Relaxed structures from a DFT study of interstitial Cu at the 30° Shockley partial in Si (Fd-3m)

They can include metastable forms and reference structures, such as a clean host or a free molecule. Learned potentials proposed many of the starting structures, and made any amorphous part.

The defect in the dipole's cell (CuSi576, net moment 1 μB), relaxed in r2SCAN:
577
Lattice="20.5541 -18.8822 0.9265 19.5229 18.8822 -0.7957 0 0 15.3992" pbc="T T T"
Si 11.995 9.024 -0.315
Si 27.567 9.826 -0.266
Si 16.5 5.887 -0.152
Si 25.379 6.674 -0.181
Si 25.361 9.022 -0.187
Si 14.233 9.807 -0.202
Si 14.263 12.175 -0.179
Si 21.016 2.742 -0.05
Si 16.551 3.531 -0.086
Si 23.223 3.535 -0.079
Si 23.169 5.886 -0.13
Si 18.724 6.668 -0.126
Si 18.706 9.024 -0.14
Si 20.93 9.808 -0.136
Si 20.94 12.164 -0.106
Si 23.159 12.95 -0.132
Si 16.504 12.952 -0.115
Si 23.195 15.306 -0.065
Si 16.56 15.311 -0.041
Si 18.802 16.107 -0.017
Si 12.382 -0.413 0.144
Si 18.915 -0.398 0.082
Si 14.554 0.387 0.071
Si 21.119 0.388 0.06
Si 25.746 -2.735 0.234
Si 12.425 -2.78 0.269
Si 28.084 -6.666 0.404
Si 10.29 -6.035 0.436
Si 10.286 -3.726 0.438
Si 30.274 -3.515 0.396
Si 30.338 -5.893 0.523
Si 8.049 -6.725 0.555
Si 5.879 -2.773 0.672
Si 32.681 -2.762 0.82
Si 5.953 -0.393 0.851
Si 3.789 0.409 0.943
Si 39.551 -0.407 1.069
Si 37.359 0.4 1.121
Cu 30.82 -1.371 1.246
Si 4.066 2.764 1.165
Si 6.335 3.528 1.246
Si 32.921 -0.35 1.28
Si 6.38 5.893 1.323
Si 33.127 3.616 1.425
Si 33.139 5.955 1.477
Si 8.629 6.644 1.522
Si 30.91 2.916 1.628
Si 28.698 6.719 1.605
Si 28.688 9.057 1.63
Si 10.881 9.826 1.588
Si 9.188 -0.625 1.72
Si 10.952 2.692 1.682
Si 13.137 5.876 1.683
Si 26.502 5.901 1.733
Si 15.358 9.028 1.737
Si 24.252 9.801 1.748
Si 24.344 2.749 1.846
Si 13.176 3.513 1.764
Si 26.541 3.548 1.782
Si 19.841 5.882 1.808
Si 15.368 6.666 1.758
Si 22.057 6.666 1.796
Si 22.037 9.019 1.785
Si 17.59 9.809 1.783
Si 24.254 12.15 1.774
Si 17.609 12.168 1.813
Si 19.838 12.954 1.829
Si 28.774 -0.334 1.936
Si 24.474 0.397 1.935
Si 17.679 2.743 1.862
Si 19.895 3.527 1.865
Si 19.888 15.31 1.901
Si 22.114 16.107 1.884
Si 15.599 -0.402 2.044
Si 22.271 -0.399 1.977
Si 11.248 0.366 2.04
Si 17.803 0.391 2.004
Si 17.965 -16.113 2.095
Si 20.192 -15.318 2.079
Si 20.179 -3.535 2.115
Si 15.728 -2.755 2.131
Si 22.396 -2.751 2.119
Si 20.243 -12.961 2.152
Si 15.827 -12.153 2.203
Si 22.473 -12.178 2.17
Si 15.826 -9.805 2.23
Si 22.49 -9.818 2.2
Si 18.042 -9.024 2.194
Si 24.724 -9.04 2.248
Si 18.019 -6.672 2.182
Si 24.712 -6.677 2.224
Si 13.573 -5.906 2.244
Si 20.237 -5.889 2.173
Si 13.53 -3.553 2.195
Si 26.87 -3.525 2.203
Si 11.388 -9.064 2.348
Si 26.946 -5.889 2.304
Si 9.171 -2.885 2.33
Si 29.105 -2.753 2.328
Si 30.875 0.699 2.338
Si 29.203 -9.856 2.406
Si 11.377 -6.726 2.372
Si 31.465 -6.678 2.488
Si 6.943 -5.956 2.5
Si 6.962 -3.617 2.547
Si 33.711 -5.918 2.671
Si 7.258 0.364 2.7
Si 33.767 -3.555 2.763
Si 36.025 -2.774 2.825
Si 2.718 -0.406 2.861
Si 0.527 0.4 2.913
Si 36.288 -0.417 3.041
Si 34.128 0.404 3.174
Si 7.48 2.704 3.154
Si 34.2 2.783 3.314
Si 32.03 6.719 3.422
Si 9.751 3.43 3.539
Si 29.792 3.721 3.541
Si 9.755 5.821 3.481
Si 29.788 6.03 3.541
Si 11.996 9.02 3.54
Si 11.991 6.641 3.583
Si 27.581 9.811 3.583
Si 14.319 2.733 3.73
Si 27.651 2.773 3.706
Si 16.494 5.882 3.699
Si 23.179 5.885 3.718
Si 18.719 6.666 3.725
Si 25.39 6.677 3.667
Si 18.706 9.023 3.709
Si 25.367 9.027 3.661
Si 14.233 9.807 3.653
Si 20.929 9.809 3.713
Si 14.259 12.175 3.683
Si 20.946 12.166 3.742
Si 16.499 12.952 3.743
Si 23.168 12.952 3.715
Si 21.024 2.743 3.798
Si 16.543 3.525 3.767
Si 23.23 3.532 3.771
Si 16.556 15.312 3.824
Si 23.216 15.309 3.78
Si 18.794 16.106 3.843
Si 18.956 -0.396 3.92
Si 25.516 -0.397 3.909
Si 21.159 0.39 3.898
Si 27.689 0.405 3.873
Si 21.277 -16.115 3.997
Si 16.888 -15.309 4.045
Si 23.52 -15.322 4.023
Si 19.058 -2.75 4.029
Si 12.229 -0.43 4.05
Si 14.442 0.384 3.952
Si 16.921 -12.953 4.112
Si 23.578 -12.963 4.098
Si 19.141 -12.17 4.086
Si 19.149 -9.814 4.116
Si 21.373 -9.033 4.121
Si 21.354 -6.677 4.106
Si 16.906 -5.892 4.108
Si 23.58 -5.898 4.134
Si 16.851 -3.54 4.055
Si 23.523 -3.543 4.065
Si 12.418 -2.776 4.125
Si 25.743 -2.743 4.108
Si 25.821 -12.19 4.165
Si 12.51 -9.832 4.243
Si 25.846 -9.823 4.187
Si 14.716 -9.028 4.165
Si 14.696 -6.679 4.157
Si 28.086 -9.044 4.303
Si 28.091 -6.665 4.256
Si 10.246 -5.915 4.293
Si 10.227 -3.554 4.302
Si 30.34 -3.48 4.303
Si 8.047 -6.724 4.407
Si 30.332 -5.862 4.367
Si 5.919 -2.792 4.514
Si 6.133 -0.43 4.638
Si 32.621 -2.741 4.661
Si 3.926 0.391 4.746
Si 30.925 0.62 4.768
Si 32.973 -0.411 5.043
Si 39.494 -0.407 4.958
Si 37.301 0.398 5.024
Si 4.085 2.755 5.004
Si 6.349 3.518 5.08
Si 6.388 5.886 5.163
Si 33.133 3.623 5.26
Si 33.141 5.959 5.326
Si 30.931 2.881 5.381
Si 8.634 6.643 5.367
Si 10.878 9.831 5.438
Si 10.924 2.677 5.548
Si 13.129 5.863 5.537
Si 28.695 6.724 5.504
Si 28.688 9.061 5.503
Si 13.161 3.497 5.619
Si 26.537 3.549 5.633
Si 26.497 5.902 5.588
Si 15.362 6.657 5.61
Si 22.059 6.666 5.642
Si 15.357 9.019 5.587
Si 22.036 9.018 5.633
Si 17.59 9.804 5.632
Si 24.252 9.799 5.597
Si 24.25 12.147 5.628
Si 28.98 -0.37 5.712
Si 17.683 2.744 5.708
Si 24.34 2.748 5.704
Si 19.898 3.528 5.712
Si 19.843 5.882 5.655
Si 17.614 12.163 5.661
Si 19.842 12.952 5.676
Si 19.899 15.309 5.746
Si 22.125 16.108 5.725
Si 15.633 -0.403 5.849
Si 17.828 0.392 5.825
Si 24.439 0.395 5.832
Si 20.185 -15.317 5.936
Si 22.245 -0.401 5.854
Si 17.956 -16.114 5.956
Si 20.238 -12.96 6.005
Si 22.469 -12.174 6.023
Si 18.042 -9.024 6.046
Si 18.017 -6.672 6.036
Si 20.234 -5.891 6.025
Si 13.536 -3.557 6.043
Si 20.177 -3.537 5.967
Si 15.733 -2.756 5.972
Si 22.392 -2.754 5.972
Si 11.093 0.346 5.991
Si 15.829 -12.151 6.051
Si 15.826 -9.803 6.081
Si 22.49 -9.815 6.05
Si 24.724 -9.036 6.099
Si 24.716 -6.673 6.075
Si 13.578 -5.909 6.087
Si 26.915 -3.516 6.064
Si 29.152 -2.701 6.144
Si 11.389 -9.067 6.173
Si 11.381 -6.73 6.173
Si 26.951 -5.883 6.152
Si 29.204 -9.857 6.255
Si 31.451 -6.671 6.33
Si 9.145 -2.874 6.307
Si 6.937 -5.959 6.354
Si 6.945 -3.622 6.426
Si 33.693 -5.904 6.523
Si 33.732 -3.535 6.604
Si 35.994 -2.766 6.677
Si 2.779 -0.405 6.658
Si 0.586 0.399 6.723
Si 7.093 0.393 6.653
Si 36.153 -0.402 6.933
Si 9.144 -0.622 6.963
Si 33.946 0.421 7.049
Si 7.451 2.722 7.024
Si 34.16 2.785 7.166
Si 9.748 5.827 7.334
Si 32.029 6.721 7.273
Si 9.735 3.439 7.396
Si 29.842 3.554 7.384
Si 29.828 5.913 7.386
Si 11.987 6.643 7.433
Si 11.995 9.021 7.387
Si 27.567 9.826 7.433
Si 16.5 5.885 7.548
Si 25.379 6.674 7.518
Si 25.361 9.022 7.511
Si 14.233 9.806 7.498
Si 14.26 12.174 7.521
Si 27.837 0.423 7.641
Si 14.332 2.732 7.576
Si 21.016 2.742 7.649
Si 27.654 2.769 7.552
Si 16.551 3.53 7.614
Si 23.223 3.534 7.622
Si 23.17 5.886 7.569
Si 18.724 6.667 7.574
Si 18.707 9.024 7.56
Si 20.93 9.808 7.563
Si 20.941 12.164 7.594
Si 16.501 12.952 7.585
Si 23.16 12.95 7.567
Si 23.196 15.306 7.635
Si 25.627 -0.396 7.729
Si 16.559 15.311 7.658
Si 18.802 16.106 7.683
Si 21.292 -16.115 7.84
Si 12.382 -0.413 7.843
Si 18.914 -0.398 7.781
Si 14.554 0.386 7.77
Si 21.118 0.388 7.76
Si 16.863 -15.316 7.899
Si 23.532 -15.324 7.864
Si 23.584 -12.965 7.942
Si 19.134 -12.173 7.938
Si 16.842 -3.538 7.906
Si 23.531 -3.536 7.913
Si 19.049 -2.751 7.88
Si 25.755 -2.745 7.95
Si 16.911 -12.958 7.964
Si 25.827 -12.195 8.009
Si 19.148 -9.816 7.966
Si 25.848 -9.826 8.034
Si 14.709 -9.032 8.016
Si 21.373 -9.033 7.972
Si 14.685 -6.682 8.01
Si 21.357 -6.675 7.955
Si 16.896 -5.892 7.959
Si 23.583 -5.894 7.983
Si 12.425 -2.78 7.968
Si 12.494 -9.815 8.095
Si 28.088 -6.664 8.106
Si 10.29 -6.035 8.136
Si 10.286 -3.727 8.137
Si 30.328 -3.45 8.148
Si 28.086 -9.044 8.152
Si 30.324 -5.841 8.21
Si 8.049 -6.725 8.255
Si 5.88 -2.774 8.372
Si 32.597 -2.717 8.526
Si 5.954 -0.393 8.55
Si 3.79 0.409 8.641
Si 39.552 -0.408 8.767
Si 37.361 0.398 8.819
Si 4.067 2.764 8.864
Si 6.336 3.528 8.946
Si 32.816 -0.376 8.983
Si 6.38 5.893 9.022
Si 33.113 3.611 9.131
Si 33.134 5.949 9.178
Si 8.629 6.645 9.221
Si 30.904 2.876 9.349
Si 28.697 6.722 9.307
Si 28.688 9.06 9.33
Si 10.877 9.836 9.283
Si 9.188 -0.625 9.419
Si 10.952 2.691 9.382
Si 13.138 5.874 9.382
Si 26.501 5.902 9.431
Si 15.359 9.026 9.435
Si 24.252 9.802 9.446
Si 24.344 2.748 9.545
Si 13.176 3.512 9.464
Si 26.541 3.549 9.481
Si 19.841 5.882 9.507
Si 15.368 6.665 9.458
Si 22.057 6.667 9.495
Si 22.037 9.019 9.484
Si 17.59 9.808 9.481
Si 17.609 12.167 9.511
Si 24.255 12.15 9.473
Si 19.838 12.953 9.528
Si 28.824 -0.376 9.644
Si 24.473 0.395 9.635
Si 17.679 2.742 9.561
Si 19.895 3.528 9.564
Si 19.889 15.31 9.599
Si 22.115 16.107 9.583
Si 15.599 -0.402 9.744
Si 22.27 -0.4 9.675
Si 11.249 0.366 9.74
Si 17.803 0.39 9.704
Si 17.966 -16.115 9.795
Si 20.192 -15.319 9.779
Si 20.177 -3.536 9.813
Si 15.728 -2.755 9.83
Si 22.393 -2.753 9.816
Si 20.242 -12.962 9.852
Si 15.823 -12.156 9.904
Si 22.472 -12.179 9.869
Si 15.824 -9.807 9.93
Si 22.489 -9.82 9.899
Si 18.04 -9.026 9.894
Si 24.722 -9.042 9.947
Si 18.018 -6.673 9.882
Si 24.71 -6.68 9.924
Si 13.573 -5.906 9.944
Si 20.235 -5.89 9.872
Si 13.53 -3.553 9.894
Si 26.898 -3.528 9.916
Si 11.388 -9.062 10.048
Si 26.94 -5.891 10.002
Si 9.172 -2.885 10.03
Si 29.12 -2.704 9.998
Si 30.885 0.616 9.959
Si 29.202 -9.855 10.105
Si 11.377 -6.725 10.072
Si 31.451 -6.664 10.168
Si 6.943 -5.955 10.199
Si 6.963 -3.617 10.247
Si 33.699 -5.908 10.362
Si 33.744 -3.543 10.431
Si 7.258 0.364 10.399
Si 36.012 -2.773 10.516
Si 2.72 -0.407 10.559
Si 0.53 0.399 10.61
Si 36.288 -0.419 10.736
Si 34.124 0.386 10.827
Si 7.48 2.704 10.854
Si 34.2 2.767 11.005
Si 32.027 6.72 11.121
Si 9.751 3.43 11.239
Si 29.787 3.72 11.237
Si 9.755 5.822 11.179
Si 29.786 6.028 11.24
Si 11.995 9.024 11.233
Si 11.99 6.644 11.28
Si 14.232 9.809 11.349
Si 27.581 9.813 11.283
Si 14.319 2.733 11.43
Si 27.647 2.775 11.405
Si 16.494 5.882 11.399
Si 23.178 5.887 11.416
Si 18.72 6.666 11.424
Si 25.388 6.681 11.363
Si 18.706 9.023 11.409
Si 25.366 9.029 11.36
Si 20.929 9.809 11.412
Si 14.257 12.177 11.37
Si 20.946 12.166 11.441
Si 16.497 12.952 11.439
Si 23.168 12.952 11.415
Si 27.688 0.409 11.538
Si 21.023 2.744 11.497
Si 16.544 3.525 11.466
Si 23.229 3.534 11.468
Si 16.552 15.312 11.513
Si 23.216 15.309 11.48
Si 18.791 16.106 11.538
Si 18.954 -0.396 11.619
Si 25.517 -0.395 11.606
Si 21.157 0.392 11.596
Si 21.279 -16.115 11.696
Si 16.885 -15.312 11.742
Si 23.521 -15.322 11.722
Si 19.057 -2.749 11.728
Si 12.229 -0.43 11.75
Si 14.442 0.384 11.651
Si 16.919 -12.956 11.81
Si 23.578 -12.963 11.797
Si 19.139 -12.172 11.785
Si 19.148 -9.815 11.815
Si 21.372 -9.034 11.821
Si 21.352 -6.677 11.806
Si 16.906 -5.892 11.807
Si 23.577 -5.898 11.833
Si 16.85 -3.54 11.754
Si 23.517 -3.542 11.761
Si 12.418 -2.776 11.825
Si 25.732 -2.741 11.796
Si 25.821 -12.189 11.864
Si 12.51 -9.832 11.943
Si 25.846 -9.822 11.885
Si 14.715 -9.028 11.865
Si 14.696 -6.679 11.857
Si 28.086 -9.043 12.001
Si 28.09 -6.663 11.952
Si 10.246 -5.914 11.993
Si 10.228 -3.553 12.002
Si 30.334 -3.457 11.979
Si 8.047 -6.723 12.107
Si 30.327 -5.844 12.053
Si 5.919 -2.792 12.214
Si 32.615 -2.73 12.342
Si 6.133 -0.43 12.338
Si 3.925 0.391 12.446
Si 30.926 0.611 12.416
Si 32.976 -0.405 12.718
Si 39.499 -0.408 12.654
Si 37.308 0.398 12.714
Si 4.085 2.755 12.704
Si 6.349 3.518 12.779
Si 33.131 3.618 12.947
Si 6.388 5.886 12.863
Si 33.14 5.954 13.021
Si 30.931 2.865 13.063
Si 8.634 6.643 13.066
Si 10.878 9.833 13.132
Si 10.924 2.678 13.247
Si 13.128 5.865 13.235
Si 28.693 6.727 13.201
Si 28.688 9.062 13.203
Si 13.16 3.498 13.318
Si 26.531 3.56 13.324
Si 26.494 5.91 13.286
Si 15.362 6.659 13.308
Si 22.059 6.666 13.341
Si 15.356 9.022 13.284
Si 22.036 9.018 13.332
Si 17.589 9.804 13.331
Si 24.251 9.799 13.297
Si 24.25 12.147 13.328
Si 28.979 -0.358 13.393
Si 17.684 2.744 13.407
Si 24.337 2.752 13.401
Si 19.899 3.529 13.411
Si 19.843 5.883 13.354
Si 17.612 12.164 13.358
Si 19.842 12.952 13.375
Si 19.896 15.31 13.443
Si 22.124 16.108 13.424
Si 15.634 -0.403 13.549
Si 17.829 0.392 13.525
Si 24.434 0.399 13.523
Si 20.187 -15.317 13.635
Si 22.242 -0.4 13.552
Si 17.959 -16.114 13.651
Si 20.239 -12.96 13.704
Si 15.828 -12.153 13.749
Si 22.469 -12.174 13.722
Si 22.489 -9.815 13.749
Si 18.042 -9.025 13.745
Si 18.017 -6.673 13.736
Si 20.234 -5.891 13.724
Si 13.537 -3.557 13.743
Si 20.175 -3.537 13.666
Si 26.897 -3.518 13.749
Si 15.734 -2.756 13.672
Si 22.389 -2.753 13.669
Si 11.093 0.347 13.69
Si 15.825 -9.805 13.78
Si 24.723 -9.036 13.798
Si 24.716 -6.673 13.774
Si 13.579 -5.908 13.787
Si 26.95 -5.884 13.848
Si 29.125 -2.699 13.814
Si 11.389 -9.066 13.873
Si 11.381 -6.73 13.873
Si 29.203 -9.856 13.952
Si 31.452 -6.668 14.013
Si 9.145 -2.874 14.007
Si 6.937 -5.958 14.054
Si 6.945 -3.622 14.126
Si 33.697 -5.91 14.218
Si 33.74 -3.542 14.259
Si 36.001 -2.765 14.372
Si 2.778 -0.405 14.358
Si 0.585 0.399 14.423
Si 7.093 0.393 14.353
Si 36.17 -0.402 14.625
Si 9.144 -0.622 14.663
Si 33.969 0.428 14.707
Si 7.451 2.723 14.724
Si 34.166 2.791 14.855
Si 9.748 5.828 15.034
Si 32.03 6.719 14.969
Si 9.735 3.44 15.095
Si 29.837 3.552 15.058
Si 29.829 5.913 15.081
Si 11.987 6.645 15.131
Si 27.644 2.784 15.242
Si 27.82 0.443 15.309
Si 14.332 2.734 15.275
Si 25.616 -0.387 15.419
Si 21.291 -16.115 15.54
Si 16.869 -15.313 15.595
Si 23.532 -15.324 15.563
Si 23.584 -12.965 15.641
Si 19.136 -12.172 15.637
Si 16.843 -3.538 15.607
Si 23.525 -3.535 15.611
Si 19.05 -2.751 15.58
Si 16.913 -12.956 15.661
Si 25.827 -12.196 15.708
Si 19.149 -9.815 15.666
Si 25.847 -9.826 15.733
Si 14.71 -9.032 15.715
Si 21.374 -9.032 15.671
Si 14.685 -6.683 15.71
Si 21.358 -6.674 15.655
Si 16.896 -5.892 15.659
Si 23.584 -5.892 15.682
Si 12.495 -9.817 15.793
Si 28.087 -9.047 15.851
